Relaxed surfaces of HfO2 (Pca21)

Miller indices refer to the conventional cell with roughly a = 5.2 Å, b = 5.0 Å, c = 5.1 Å. A slab's termination, or an adsorbate's site, needn't be the most stable one. Unless it was free, the lattice is the bulk crystal's, which may come from another functional.

A (211) slab (20 Hf and 40 O atoms), relaxed in r2SCAN with the first 24 atoms held:
60
Lattice="7.1348 0 0 -0.0413 8.8562 0 0 0 26.4732" pbc="T T F"
Hf 0.047 7.604 11.396
O 3.702 5.609 11.562
O 7.014 0.958 11.727
Hf 3.494 7.708 11.743
O 0.642 5.69 12.15
O 2.436 3.525 12.217
O 3.733 0.859 12.445
Hf 1.741 1.641 12.525
O 5.496 4.062 12.468
O 5.486 7.551 12.513
O 1.632 8.266 12.633
Hf 5.429 1.941 12.728
Hf 3.635 4.73 13.51
O 0.156 2.736 13.676
O 3.426 6.94 13.84
Hf 7.082 4.834 13.856
O 6.024 0.651 14.33
O 4.23 2.816 14.263
O 1.95 1.188 14.582
O 1.939 4.677 14.626
O 0.145 6.842 14.559
Hf 5.288 7.623 14.638
O 5.22 5.392 14.746
Hf 1.841 7.923 14.841
O 0.364 7.332 7.418
O 3.949 7.274 7.689
O 2.387 0.936 7.9
Hf 2.134 7.843 8.341
Hf 5.802 7.801 8.308
O 5.544 1.052 8.395
Hf 3.573 1.725 9.236
O 3.542 3.97 9.467
O 0.253 8.617 9.608
Hf 6.975 1.756 9.759
O 0.044 3.916 9.859
O 5.843 6.505 9.946
O 3.579 8.686 9.973
O 1.853 6.669 10.109
O 1.839 2.001 10.344
Hf 5.228 4.591 10.499
O 5.204 2.377 10.597
Hf 1.856 4.66 10.625
Hf 0.072 1.84 15.763
O 7.028 4.039 15.901
O 3.754 8.711 15.91
Hf 3.616 1.982 15.998
O 2.119 6.645 16.449
O 0.616 8.818 16.377
O 5.583 7.017 16.554
O 3.744 4.036 16.668
Hf 1.749 4.654 16.718
O 5.481 1.936 16.754
O 1.765 2.505 16.818
Hf 5.488 5.069 17.004
O 0.303 5.504 17.974
Hf 0.67 7.595 17.986
Hf 4.307 7.751 18.064
O 4.424 5.87 18.486
O 2.409 8.148 18.73
O 6.084 8.247 18.812

A (321) slab (32 Hf and 64 O atoms), relaxed in r2SCAN with the first 36 atoms held:
96
Lattice="8.8563 0 0 2.9238 10.9158 0 0 0 26.0934" pbc="T T F"
Hf 10.556 10.667 11.048
O 2.768 4.995 11.101
O 8.325 10.722 11.169
Hf 4.868 5.155 11.317
O 1.212 3.066 11.644
Hf 4.779 8.604 11.644
O 4.701 3.053 11.687
Hf 7.948 3.092 11.914
O 6.874 4.816 11.966
O 9.546 6.121 11.99
O 6.991 8.735 12.007
O 2.863 7.884 12.27
Hf 7.665 6.751 12.429
O 8.734 1.079 12.483
O 5.434 6.806 12.55
Hf 1.977 1.239 12.698
Hf 1.889 4.687 13.025
O 10.101 10.066 13.026
O 4.734 10.052 13.068
O 3.984 0.9 13.348
Hf 7.981 10.091 13.295
O 6.656 2.204 13.372
O 4.1 4.818 13.388
O 8.829 3.968 13.651
Hf 4.774 2.834 13.81
O 2.544 2.89 13.931
O 8.767 8.078 13.864
Hf 10.867 8.238 14.08
Hf 7.855 0.771 14.407
O 1.844 6.136 14.449
O 7.211 6.15 14.407
Hf 5.091 6.175 14.676
O 4.017 7.899 14.729
O 1.209 0.902 14.77
O 6.689 9.204 14.753
O 5.938 0.051 15.033
O 4.295 5.701 7.285
O 7.175 3.94 7.537
O 3.988 9.412 7.745
Hf 5.091 4.048 7.934
O 6.605 6.94 7.92
O 8.689 8.969 8.003
Hf 10.59 9.167 8.222
Hf 4.662 7.446 8.278
O 5.661 2.043 8.431
O 2.505 7.407 8.523
O 0.981 1.875 8.679
Hf 7.674 2.204 8.688
O 7.796 0.137 8.815
Hf 7.734 5.617 8.86
O 6.825 10.914 8.891
O 3.546 3.265 9.053
O 9.859 5.435 9.138
Hf 4.812 10.848 9.087
O 5.838 4.88 9.541
Hf 1.66 3.597 9.745
O 5.645 8.88 9.727
Hf 7.691 9.12 9.769
O 8.304 3.697 9.891
Hf 4.657 1.57 10.193
O 4.184 6.894 10.241
O 9.973 8.829 10.221
O 7.788 7.046 10.281
Hf 2.02 6.854 10.493
O 6.986 1.7 10.599
O 3.588 10.064 10.556
O 2.681 1.088 10.753
O 5.789 4.213 15.3
Hf 4.82 9.879 15.348
O 11.406 9.887 15.321
Hf 7.905 4.366 15.566
O 4.344 2.208 15.766
O 7.781 2.156 15.798
Hf 7.867 7.827 15.846
O 10.076 7.885 16.017
O 1.072 3.983 16.051
O 3.837 5.67 16.288
Hf 2.207 2.245 16.384
O 5.996 7.136 16.422
Hf 1.723 5.841 16.512
O 2.998 0.198 16.612
O 8.551 6.014 16.611
Hf 5.011 0.303 16.807
O 8.101 9.244 17.217
Hf 5.03 3.72 17.318
O 4.123 9.07 17.253
Hf 10.999 9.137 17.266
O 7.231 3.856 17.522
O 3.093 3.454 17.674
Hf 4.511 6.91 17.744
O 0.856 1.713 17.771
Hf 7.8 1.952 17.773
O 10.218 10.876 17.754
O 5.594 1.856 18.028
O 2.471 7.145 18.064
O 5.085 5.32 18.618

A (221) slab (28 Hf and 56 O atoms), relaxed in r2SCAN with the first 35 atoms held:
84
Lattice="7.2687 0 0 -3.4814 10.751 0 0 0 27.5054" pbc="T T F"
O 2.947 5.002 11.515
O 3.834 7.671 11.461
Hf 3.252 1.591 11.592
Hf -0.501 1.633 11.708
O 5.09 0.356 11.894
O 1.452 2.467 11.94
O -2.916 10.55 11.994
Hf 4.9 4.506 12.224
O -0.556 5.827 12.16
Hf 1.147 4.548 12.341
O 1.474 8.683 12.627
O -0.691 3.402 12.892
O 2.947 0.24 13.224
O 3.834 2.908 13.17
Hf -0.229 7.58 13.301
Hf 3.287 7.622 13.417
O 1.609 6.345 13.603
O -2.029 8.456 13.649
O 4.353 5.787 13.703
O 6.713 1.065 13.869
Hf 1.418 10.495 13.933
Hf -2.335 10.536 14.049
O 1.474 3.92 14.336
O 3.096 9.391 14.601
O -0.535 6.229 14.933
O 0.352 8.897 14.879
Hf -0.229 2.818 15.01
Hf 3.287 2.86 15.126
O 1.609 1.583 15.312
O 4.353 1.025 15.412
O 5.24 3.693 15.357
Hf 1.418 5.732 15.642
O 3.232 7.054 15.578
Hf 4.934 5.774 15.758
O -2.008 9.909 16.044
O 1.186 1.656 7.479
O 4.96 1.462 8.04
O -0.738 3.862 8.115
Hf 6.883 0.585 8.321
Hf 2.972 0.424 8.453
O 3.024 4.614 8.545
O -2.216 10.068 8.522
O 0.66 9.628 8.554
Hf 1.152 3.383 8.74
Hf 4.74 3.381 8.93
O -2.274 7.339 9.249
O 2.853 2.235 9.504
O 0.058 1.826 9.745
O 2.969 9.922 9.786
Hf 3.312 6.29 9.923
O 1.45 7.224 9.877
Hf -0.544 6.422 10.112
O 0.638 4.647 10.244
O 5.118 5.075 10.214
Hf -2.394 9.245 10.481
O -0.583 10.611 10.456
Hf 1.163 9.319 10.556
O 5.001 2.667 10.835
O -0.64 8.178 11.141
O 3.111 4.634 16.252
O 0.327 4.174 16.549
O 6.706 1.603 16.661
Hf 3.572 8.863 16.944
O -1.899 7.518 17.037
Hf -0.245 8.921 16.971
O 0.938 7.059 17.067
O 1.73 9.713 17.096
O 3.241 2.333 17.239
Hf 4.859 1.034 17.44
Hf 1.374 0.948 17.47
O 5.262 5.096 17.671
O -0.355 10.687 17.966
O -3.16 10.223 18.269
Hf 3.667 4.047 18.418
Hf -0.162 3.804 18.479
O 1.804 4.868 18.605
O 3.247 7.556 18.626
O 5.282 2.672 18.755
O 1.008 2.31 18.882
Hf -1.988 6.686 19.007
Hf 1.339 6.781 18.971
O -0.285 8.047 19.039
O -0.329 5.551 19.597
O 4.144 5.314 19.904
